Relaxed surfaces of TiSn2O6 (P-421m)

Miller indices refer to the conventional cell with roughly a = 4.7 Å, c = 9.4 Å. A slab's termination, or an adsorbate's site, needn't be the most stable one. Unless it was free, the lattice is the bulk crystal's, which may come from another functional.

A (110) slab (48 O, 16 Sn and 8 Ti atoms), relaxed in r2SCAN+rVV10:
72
Lattice="6.629 0 0 0 9.3834 0 0 0 27.287" pbc="T T F"
O 1.657 3.911 7.232
O 1.657 0.681 7.287
O 1.657 7.144 7.253
Ti 1.657 8.588 8.28
Sn 1.657 2.331 8.42
Sn 1.657 5.488 8.426
O 3.753 2.26 8.518
O 6.191 2.26 8.518
O 3.737 5.49 8.486
O 6.206 5.49 8.486
O 3.717 8.677 8.517
O 6.226 8.677 8.517
Sn 4.972 3.874 8.767
Sn 4.972 7.097 8.828
Ti 4.972 0.734 8.894
O 1.657 7.061 9.807
O 1.657 0.788 9.912
O 1.657 3.897 9.863
O 4.972 0.731 10.672
O 4.972 3.895 10.754
O 4.972 7.096 10.798
Ti 1.657 0.74 11.707
Sn 1.657 7.101 11.808
Sn 1.657 3.873 11.876
O 0.323 8.69 11.924
O 2.991 8.69 11.924
O 0.378 2.249 11.97
O 2.936 2.249 11.97
O 0.364 5.493 11.985
O 2.95 5.493 11.985
Sn 4.972 2.295 12.093
Sn 4.972 5.502 12.092
Ti 4.972 8.622 12.198
O 4.972 0.676 13.32
O 4.972 3.893 13.352
O 4.972 7.145 13.36
O 1.657 3.893 13.935
O 1.657 7.145 13.927
O 1.657 0.676 13.968
Ti 1.657 8.622 15.089
Sn 1.657 2.295 15.194
Sn 1.657 5.502 15.196
O 3.693 2.249 15.317
O 6.251 2.249 15.317
O 3.679 5.493 15.302
O 6.265 5.493 15.302
Sn 4.972 3.873 15.411
O 3.638 8.69 15.363
O 6.305 8.69 15.363
Sn 4.972 7.101 15.479
Ti 4.972 0.74 15.58
O 1.657 3.895 16.533
O 1.657 7.096 16.489
O 1.657 0.731 16.615
O 4.972 0.788 17.375
O 4.972 3.897 17.425
O 4.972 7.061 17.48
Ti 1.657 0.734 18.393
Sn 1.657 3.874 18.52
Sn 1.657 7.097 18.459
O 0.438 2.26 18.769
O 2.876 2.26 18.769
O 0.423 5.49 18.801
O 2.892 5.49 18.801
O 0.403 8.677 18.77
O 2.912 8.677 18.77
Sn 4.972 2.331 18.867
Sn 4.972 5.488 18.861
Ti 4.972 8.588 19.007
O 4.972 0.681 20
O 4.972 7.144 20.034
O 4.972 3.911 20.055

A (100) slab (36 O, 12 Sn and 6 Ti atoms), relaxed in r2SCAN+rVV10:
54
Lattice="4.6874 0 0 0 9.3834 0 0 0 28.2878" pbc="T T F"
O 4.003 3.912 7.216
O 4.051 0.691 7.27
O 3.939 7.145 7.314
Sn 4.608 2.326 8.284
Sn 4.623 5.498 8.257
Ti 4.447 8.604 8.251
O 1.023 7.079 9.03
O 1.051 0.775 9.12
O 1.04 3.9 9.09
O 3.276 8.682 9.682
O 3.279 2.27 9.783
O 3.308 5.488 9.773
Ti 2.194 0.761 10.591
Sn 2.336 3.883 10.638
Sn 2.294 7.092 10.603
O 1.389 2.258 11.508
O 1.379 5.488 11.509
O 1.349 8.695 11.49
O 3.713 0.689 12.052
O 3.726 3.894 12.104
O 3.731 7.138 12.077
Sn 4.64 2.279 12.99
Sn 4.666 5.514 12.977
Ti 4.573 8.664 12.957
O 0.882 7.143 13.833
O 0.921 0.691 13.891
O 0.901 3.885 13.865
O 3.244 5.498 14.423
O 3.264 8.693 14.397
O 3.226 2.241 14.455
Ti 2.23 0.719 15.331
Sn 2.322 3.869 15.311
Sn 2.296 7.104 15.298
O 1.387 2.246 16.211
O 1.382 5.489 16.184
O 1.369 8.694 16.236
O 3.693 0.689 16.797
O 3.723 3.895 16.779
O 3.732 7.126 16.78
Sn 4.638 2.291 17.685
Sn 4.68 5.5 17.65
Ti 4.537 8.622 17.697
O 0.964 3.895 18.514
O 0.935 7.113 18.504
O 0.932 0.701 18.606
O 3.384 5.483 19.197
O 3.394 8.609 19.168
O 3.366 2.305 19.257
Ti 2.104 0.779 20.037
Sn 2.279 3.886 20.03
Sn 2.264 7.057 20.004
O 1.595 2.238 20.974
O 1.708 8.692 21.017
O 1.66 5.472 21.072

A (110) slab (72 O, 24 Sn and 12 Ti atoms), relaxed in r2SCAN+rVV10 with the first 36 atoms held:
108
Lattice="6.629 0 0 0 9.3834 0 0 0 33.916" pbc="T T F"
O 1.657 0.691 13.979
O 1.657 3.89 14.014
O 1.657 7.136 14.033
Ti 4.972 0.729 15.301
O 3.703 2.247 15.301
O 6.24 2.247 15.301
Sn 1.657 2.282 15.301
Sn 4.972 3.875 15.301
Sn 1.657 5.508 15.301
O 3.685 5.494 15.301
O 6.258 5.494 15.301
Sn 4.972 7.102 15.301
Ti 1.657 8.654 15.301
O 3.65 8.693 15.301
O 6.294 8.693 15.301
O 1.657 0.691 16.623
O 1.657 3.89 16.587
O 1.657 7.136 16.569
O 4.972 0.691 17.293
O 4.972 3.89 17.329
O 4.972 7.136 17.347
Ti 1.657 0.729 18.615
O 0.389 2.247 18.615
O 2.925 2.247 18.615
Sn 4.972 2.282 18.615
Sn 1.657 3.875 18.615
O 0.371 5.494 18.615
O 2.944 5.494 18.615
Sn 4.972 5.508 18.615
Sn 1.657 7.102 18.615
O 0.335 8.693 18.615
O 2.979 8.693 18.615
Ti 4.972 8.654 18.615
O 4.972 0.691 19.937
O 4.972 3.89 19.902
O 4.972 7.136 19.883
O 1.657 3.909 7.315
O 1.657 7.146 7.335
O 1.657 0.682 7.353
Ti 1.657 8.597 8.355
Sn 1.657 2.325 8.503
O 3.756 2.256 8.515
O 6.187 2.256 8.515
Sn 1.657 5.492 8.512
O 3.738 5.493 8.473
O 6.205 5.493 8.473
O 3.722 8.683 8.511
O 6.221 8.683 8.511
Sn 4.972 3.875 8.716
Sn 4.972 7.099 8.776
Ti 4.972 0.736 8.87
O 1.657 3.898 9.936
O 1.657 7.063 9.897
O 1.657 0.787 9.985
O 4.972 0.721 10.66
O 4.972 3.892 10.701
O 4.972 7.108 10.748
Ti 1.657 0.746 11.821
Sn 1.657 7.103 11.927
O 0.369 2.258 11.989
O 2.946 2.258 11.989
Sn 4.972 2.3 12.036
Sn 1.657 3.877 11.96
O 0.357 5.492 12.011
O 2.957 5.492 12.011
Sn 4.972 5.493 12.012
O 0.309 8.69 11.953
O 3.006 8.69 11.953
Ti 4.972 8.615 12.103
O 4.972 0.688 13.294
O 4.972 3.898 13.284
O 4.972 7.133 13.265
O 1.657 0.688 20.622
O 1.657 3.898 20.632
O 1.657 7.133 20.651
Ti 1.657 8.615 21.813
Sn 1.657 2.3 21.88
O 3.683 2.258 21.927
O 6.26 2.258 21.927
Sn 1.657 5.493 21.904
O 3.672 5.492 21.905
O 6.272 5.492 21.905
Sn 4.972 3.877 21.956
Sn 4.972 7.103 21.989
O 3.623 8.69 21.963
O 6.32 8.69 21.963
Ti 4.972 0.746 22.095
O 1.657 3.892 23.215
O 1.657 7.108 23.168
O 1.657 0.721 23.256
O 4.972 0.787 23.931
O 4.972 3.898 23.98
O 4.972 7.063 24.019
Ti 1.657 0.736 25.046
Sn 1.657 7.099 25.14
Sn 1.657 3.875 25.2
O 0.442 2.256 25.401
O 2.873 2.256 25.401
Sn 4.972 2.325 25.413
O 0.424 5.493 25.443
O 2.891 5.493 25.443
Sn 4.972 5.492 25.404
O 0.408 8.683 25.405
O 2.907 8.683 25.405
Ti 4.972 8.597 25.561
O 4.972 0.682 26.563
O 4.972 3.909 26.601
O 4.972 7.146 26.581
